Relaxed structures from a DFT study of WCl6 adsorbed on bare Ir(111)

They can include metastable forms and reference structures, such as a clean host or a free molecule. Learned potentials proposed many of the starting structures, and made any amorphous part.

A slab (Cl6Ir64W), relaxed in r2SCAN+rVV10 with the first 32 atoms held:
71
Lattice="10.8437 0 0 -5.4218 9.3909 0 0 0 28" pbc="T T F"
Ir 0 1.565 5
Ir 2.711 1.565 5
Ir 5.422 1.565 5
Ir 8.133 1.565 5
Ir -1.355 3.913 5
Ir 1.355 3.913 5
Ir 4.066 3.913 5
Ir 6.777 3.913 5
Ir -2.711 6.261 5
Ir 0 6.261 5
Ir 2.711 6.261 5
Ir 5.422 6.261 5
Ir -4.066 8.608 5
Ir -1.355 8.608 5
Ir 1.355 8.608 5
Ir 4.066 8.608 5
Ir 1.355 0.783 7.213
Ir 4.066 0.783 7.213
Ir 6.777 0.783 7.213
Ir 9.488 0.783 7.213
Ir 0 3.13 7.213
Ir 2.711 3.13 7.213
Ir 5.422 3.13 7.213
Ir 8.133 3.13 7.213
Ir -1.355 5.478 7.213
Ir 1.355 5.478 7.213
Ir 4.066 5.478 7.213
Ir 6.777 5.478 7.213
Ir -2.711 7.826 7.213
Ir 0 7.826 7.213
Ir 2.711 7.826 7.213
Ir 5.422 7.826 7.213
Ir 0.008 0.01 9.409
Ir 4.071 2.344 9.375
Ir 6.784 2.343 9.369
Ir -1.35 2.35 9.374
Ir 1.361 2.351 9.374
Ir -2.681 4.697 9.424
Ir 0.004 4.701 9.37
Ir 2.694 4.699 9.422
Ir 5.426 4.7 9.376
Ir -4.04 7.029 9.419
Ir 4.051 7.03 9.414
Ir -1.342 7.068 9.424
Ir 1.356 7.064 9.422
Ir -2.704 9.383 9.384
Ir 0.007 9.379 9.426
Ir 2.718 9.382 9.385
Ir 2.734 1.573 11.531
Ir 5.424 1.626 11.539
Ir 8.11 1.569 11.529
Ir 1.376 3.912 11.547
Ir 4.083 8.611 11.546
Ir 0.003 1.514 11.582
Ir -1.371 3.909 11.554
Ir 4.092 3.904 11.55
Ir 6.76 3.906 11.551
Ir -2.735 6.242 11.628
Ir 0.007 6.249 11.598
Ir 2.747 6.239 11.638
Ir 5.425 6.257 11.563
Ir -4.078 8.61 11.551
Ir 1.379 8.643 11.741
Ir -1.375 8.651 11.741
Cl -0.008 3.093 13.486
W 0.002 7.429 13.767
Cl 2.185 6.149 13.96
Cl -2.182 6.154 13.956
Cl -1.605 9.197 14.091
Cl 1.607 9.197 14.09
Cl 0.001 6.904 16.036

A slab (Cl6Ir64W), relaxed in rev-vdW-DF2 with the first 32 atoms held:
71
Lattice="10.9141 0 0 -5.4571 9.4519 0 0 0 28.182" pbc="T T F"
Ir 0 1.575 5.033
Ir 2.729 1.575 5.033
Ir 5.457 1.575 5.033
Ir 8.186 1.575 5.033
Ir -1.364 3.938 5.033
Ir 1.364 3.938 5.033
Ir 4.092 3.938 5.033
Ir 6.821 3.938 5.033
Ir -2.729 6.302 5.033
Ir 0 6.302 5.033
Ir 2.729 6.302 5.033
Ir 5.457 6.302 5.033
Ir -4.092 8.664 5.033
Ir -1.364 8.664 5.033
Ir 1.364 8.664 5.033
Ir 4.092 8.664 5.033
Ir 1.364 0.788 7.26
Ir 4.092 0.788 7.26
Ir 6.821 0.788 7.26
Ir 9.55 0.788 7.26
Ir 0 3.15 7.26
Ir 2.729 3.15 7.26
Ir 5.457 3.15 7.26
Ir 8.186 3.15 7.26
Ir -1.364 5.514 7.26
Ir 1.364 5.514 7.26
Ir 4.092 5.514 7.26
Ir 6.821 5.514 7.26
Ir -2.729 7.877 7.26
Ir 0 7.877 7.26
Ir 2.729 7.877 7.26
Ir 5.457 7.877 7.26
Ir -1.356 2.369 9.44
Ir 4.093 2.359 9.445
Ir 6.821 2.354 9.439
Ir -2.719 4.725 9.439
Ir 5.453 4.723 9.441
Ir -4.082 7.085 9.441
Ir 5.458 9.447 9.43
Ir 1.367 2.378 9.464
Ir 0.009 4.744 9.463
Ir 2.709 4.73 9.496
Ir -1.346 7.082 9.457
Ir 1.366 7.083 9.489
Ir 4.077 7.079 9.461
Ir -2.711 9.44 9.465
Ir -0.003 9.426 9.5
Ir 2.715 9.435 9.463
Ir -0.009 1.556 11.62
Ir 2.733 1.575 11.631
Ir 5.457 1.61 11.629
Ir 8.202 1.597 11.622
Ir -1.4 3.935 11.623
Ir 4.128 3.915 11.629
Ir 6.816 3.93 11.629
Ir -2.747 6.273 11.618
Ir 5.488 6.296 11.624
Ir -4.12 8.669 11.623
Ir 4.13 8.681 11.616
Ir 1.352 3.904 11.701
Ir 2.79 6.289 11.684
Ir -1.4 8.663 11.703
Ir 1.386 8.713 11.681
Ir -0.001 6.303 11.897
Cl 1.317 8.74 14.046
Cl 0.918 3.946 14.101
Cl 2.789 6.213 14.058
Cl -1.58 8.241 14.097
W 0.21 6.395 14.237
Cl -1.702 5.288 14.911
Cl 0.784 6.786 16.49

A slab (Cl6Ir64W), relaxed in vdW-DF2 with the first 32 atoms held:
71
Lattice="11.2731 0 0 -5.6365 9.7628 0 0 0 29.1088" pbc="T T F"
Ir 0 1.627 5.198
Ir 2.818 1.627 5.198
Ir 5.637 1.627 5.198
Ir 8.455 1.627 5.198
Ir -1.409 4.068 5.198
Ir 1.409 4.068 5.198
Ir 4.227 4.068 5.198
Ir 7.045 4.068 5.198
Ir -2.818 6.509 5.198
Ir 0 6.509 5.198
Ir 2.818 6.509 5.198
Ir 5.637 6.509 5.198
Ir -4.227 8.949 5.198
Ir -1.409 8.949 5.198
Ir 1.409 8.949 5.198
Ir 4.227 8.949 5.198
Ir 1.409 0.814 7.499
Ir 4.227 0.814 7.499
Ir 7.045 0.814 7.499
Ir 9.864 0.814 7.499
Ir 0 3.254 7.499
Ir 2.818 3.254 7.499
Ir 5.637 3.254 7.499
Ir 8.455 3.254 7.499
Ir -1.409 5.695 7.499
Ir 1.409 5.695 7.499
Ir 4.227 5.695 7.499
Ir 7.045 5.695 7.499
Ir -2.818 8.136 7.499
Ir 0 8.136 7.499
Ir 2.818 8.136 7.499
Ir 5.637 8.136 7.499
Ir 4.224 2.437 9.748
Ir 7.043 2.431 9.739
Ir -1.402 2.45 9.741
Ir -2.807 4.884 9.74
Ir 5.627 4.881 9.742
Ir -4.217 7.321 9.742
Ir 5.634 9.759 9.732
Ir 1.41 2.466 9.774
Ir 0.007 4.909 9.77
Ir 2.788 4.892 9.813
Ir -1.387 7.314 9.765
Ir 1.405 7.316 9.803
Ir 4.201 7.31 9.771
Ir -2.797 9.749 9.775
Ir -0.006 9.728 9.818
Ir 2.795 9.742 9.773
Ir -0.012 1.605 11.994
Ir 2.82 1.627 12.007
Ir 5.632 1.671 12.003
Ir 8.478 1.657 11.996
Ir 4.266 4.039 12.005
Ir -1.453 4.069 11.996
Ir 7.039 4.06 12.005
Ir -2.838 6.476 11.991
Ir 5.676 6.504 11.997
Ir -4.261 8.956 11.999
Ir 4.27 8.972 11.989
Ir 1.385 4.03 12.095
Ir 2.891 6.491 12.073
Ir -1.458 8.943 12.098
Ir 1.431 9.012 12.07
Ir 0.003 6.513 12.39
Cl 2.895 6.432 14.528
Cl 1.381 9.06 14.515
Cl 0.951 4.093 14.627
Cl -1.616 8.532 14.627
W 0.198 6.61 14.768
Cl -1.737 5.493 15.475
Cl 0.843 7.027 17.042

A slab (Cl6Ir64W), relaxed in rev-vdW-DF2 with the first 32 atoms held:
71
Lattice="10.9141 0 0 -5.4571 9.4519 0 0 0 28.182" pbc="T T F"
Ir 0 1.575 5.033
Ir 2.729 1.575 5.033
Ir 5.457 1.575 5.033
Ir 8.186 1.575 5.033
Ir -1.364 3.938 5.033
Ir 1.364 3.938 5.033
Ir 4.092 3.938 5.033
Ir 6.821 3.938 5.033
Ir -2.729 6.302 5.033
Ir 0 6.302 5.033
Ir 2.729 6.302 5.033
Ir 5.457 6.302 5.033
Ir -4.092 8.664 5.033
Ir -1.364 8.664 5.033
Ir 1.364 8.664 5.033
Ir 4.092 8.664 5.033
Ir 1.364 0.788 7.26
Ir 4.092 0.788 7.26
Ir 6.821 0.788 7.26
Ir 9.55 0.788 7.26
Ir 0 3.15 7.26
Ir 2.729 3.15 7.26
Ir 5.457 3.15 7.26
Ir 8.186 3.15 7.26
Ir -1.364 5.514 7.26
Ir 1.364 5.514 7.26
Ir 4.092 5.514 7.26
Ir 6.821 5.514 7.26
Ir -2.729 7.877 7.26
Ir 0 7.877 7.26
Ir 2.729 7.877 7.26
Ir 5.457 7.877 7.26
Ir -1.359 2.365 9.437
Ir 1.368 2.367 9.437
Ir 4.097 2.361 9.436
Ir 6.827 2.36 9.431
Ir 0.003 4.73 9.431
Ir 5.46 4.731 9.437
Ir -2.722 9.445 9.445
Ir 2.734 9.444 9.446
Ir 0.007 0.01 9.467
Ir -2.701 4.729 9.484
Ir 2.711 4.731 9.482
Ir -4.067 7.074 9.479
Ir -1.353 7.113 9.484
Ir 1.364 7.11 9.483
Ir 4.076 7.076 9.475
Ir 0.006 9.44 9.489
Ir 2.75 1.584 11.607
Ir 5.458 1.637 11.615
Ir 8.164 1.581 11.604
Ir -1.383 3.936 11.628
Ir 1.386 3.938 11.622
Ir 4.118 3.931 11.626
Ir 6.803 3.932 11.627
Ir 5.459 6.299 11.639
Ir -4.105 8.666 11.627
Ir 4.108 8.667 11.622
Ir 0.002 1.523 11.654
Ir -2.754 6.285 11.701
Ir 0.007 6.29 11.668
Ir 2.764 6.282 11.711
Ir -1.383 8.706 11.809
Ir 1.385 8.698 11.81
Cl -0.006 3.114 13.57
W 0.001 7.482 13.856
Cl -2.176 6.197 14.041
Cl 2.178 6.193 14.044
Cl -1.611 9.255 14.18
Cl 1.611 9.256 14.179
Cl 0 6.961 16.136

A slab (Cl6Ir64W), relaxed in vdW-DF2 with the first 32 atoms held:
71
Lattice="11.2731 0 0 -5.6365 9.7628 0 0 0 29.1088" pbc="T T F"
Ir 0 1.627 5.198
Ir 2.818 1.627 5.198
Ir 5.637 1.627 5.198
Ir 8.455 1.627 5.198
Ir -1.409 4.068 5.198
Ir 1.409 4.068 5.198
Ir 4.227 4.068 5.198
Ir 7.045 4.068 5.198
Ir -2.818 6.509 5.198
Ir 0 6.509 5.198
Ir 2.818 6.509 5.198
Ir 5.637 6.509 5.198
Ir -4.227 8.949 5.198
Ir -1.409 8.949 5.198
Ir 1.409 8.949 5.198
Ir 4.227 8.949 5.198
Ir 1.409 0.814 7.499
Ir 4.227 0.814 7.499
Ir 7.045 0.814 7.499
Ir 9.864 0.814 7.499
Ir 0 3.254 7.499
Ir 2.818 3.254 7.499
Ir 5.637 3.254 7.499
Ir 8.455 3.254 7.499
Ir -1.409 5.695 7.499
Ir 1.409 5.695 7.499
Ir 4.227 5.695 7.499
Ir 7.045 5.695 7.499
Ir -2.818 8.136 7.499
Ir 0 8.136 7.499
Ir 2.818 8.136 7.499
Ir 5.637 8.136 7.499
Ir -1.406 2.448 9.741
Ir 1.41 2.449 9.741
Ir 4.228 2.437 9.737
Ir 7.049 2.435 9.731
Ir 0.001 4.894 9.74
Ir 5.637 4.888 9.734
Ir -2.816 9.756 9.747
Ir 2.82 9.752 9.749
Ir 0.005 0.018 9.779
Ir -2.785 4.886 9.797
Ir 2.789 4.888 9.795
Ir -4.198 7.306 9.788
Ir 1.399 7.346 9.796
Ir 4.201 7.307 9.784
Ir -1.396 7.351 9.797
Ir 0.002 9.745 9.8
Ir 0 1.56 12.037
Ir 2.845 1.633 11.978
Ir 8.426 1.629 11.975
Ir 5.635 1.695 11.991
Ir -1.438 4.067 11.999
Ir 1.435 4.071 11.993
Ir 4.255 4.054 12.001
Ir 7.021 4.054 12.002
Ir 5.636 6.504 12.009
Ir -4.241 8.951 12.001
Ir 4.239 8.954 11.995
Ir -2.86 6.488 12.085
Ir 0.006 6.498 12.098
Ir 2.868 6.484 12.098
Ir -1.428 9.001 12.214
Ir 1.427 8.992 12.21
Cl -0.009 3.148 14.074
W -0.008 7.732 14.31
Cl -2.307 6.385 14.503
Cl 2.298 6.385 14.507
Cl -1.664 9.517 14.736
Cl 1.645 9.519 14.731
Cl -0.007 7.071 16.594
